Relaxed crystal structures

CsZn2P2 (I4/mmm), relaxed in r2SCAN:
{"group": "I4/mmm", "cell": {"a": 3.943, "c": 15.321}, "sites": [["Cs", "2a", 0, 0, 0], ["Zn", "4d", 0, 0.5, 0.25], ["P", "4e", 0, 0, 0.3442]]}

CsZn2Sb2 (I4/mmm), relaxed in r2SCAN:
{"group": "I4/mmm", "cell": {"a": 4.192, "c": 17.365}, "sites": [["Cs", "2a", 0, 0, 0], ["Zn", "4d", 0, 0.5, 0.25], ["Sb", "4e", 0, 0, 0.3496]]}

CsZn2Bi2 (I4/mmm), relaxed in r2SCAN:
{"group": "I4/mmm", "cell": {"a": 4.288, "c": 17.62}, "sites": [["Cs", "2a", 0, 0, 0], ["Zn", "4d", 0, 0.5, 0.25], ["Bi", "4e", 0, 0, 0.3522]]}

Sr2ZnF2 (I4/mmm), relaxed in r2SCAN:
{"group": "I4/mmm", "cell": {"a": 4.044, "c": 13.95}, "sites": [["Sr", "4e", 0, 0, 0.3525], ["Zn", "2a", 0, 0, 0], ["F", "4d", 0, 0.5, 0.25]]}

RbZn2Sb2 (Pnma), relaxed in r2SCAN:
{"group": "Pnma", "cell": {"a": 10.825, "b": 4.39, "c": 11.882}, "sites": [["Rb", "4c", 0.2472, 0.25, 0.3236], ["Zn", "4c", 0.0307, 0.25, 0.6342], ["Zn", "4c", 0.1134, 0.25, 0.0431], ["Sb", "4c", 0.4719, 0.25, 0.6473], ["Sb", "4c", 0.3656, 0.25, 0.0431]]}

RbZn2Sb2 (P-3m1), relaxed in r2SCAN:
{"group": "P-3m1", "cell": {"a": 4.323, "c": 9.179}, "sites": [["Rb", "1a", 0, 0, 0], ["Zn", "2d", "1/3", "2/3", 0.5901], ["Sb", "2d", "1/3", "2/3", 0.2957]]}

RbZn2Sb2 (C2/m), no spin, relaxed in r2SCAN:
{"group": "C2/m", "cell": {"a": 7.55, "b": 4.289, "c": 9.187, "beta": 90.53}, "sites": [["Rb", "2a", 0, 0, 0], ["Zn", "4i", 0.3351, 0, 0.5899], ["Sb", "4i", 0.333, 0, 0.2958]]}
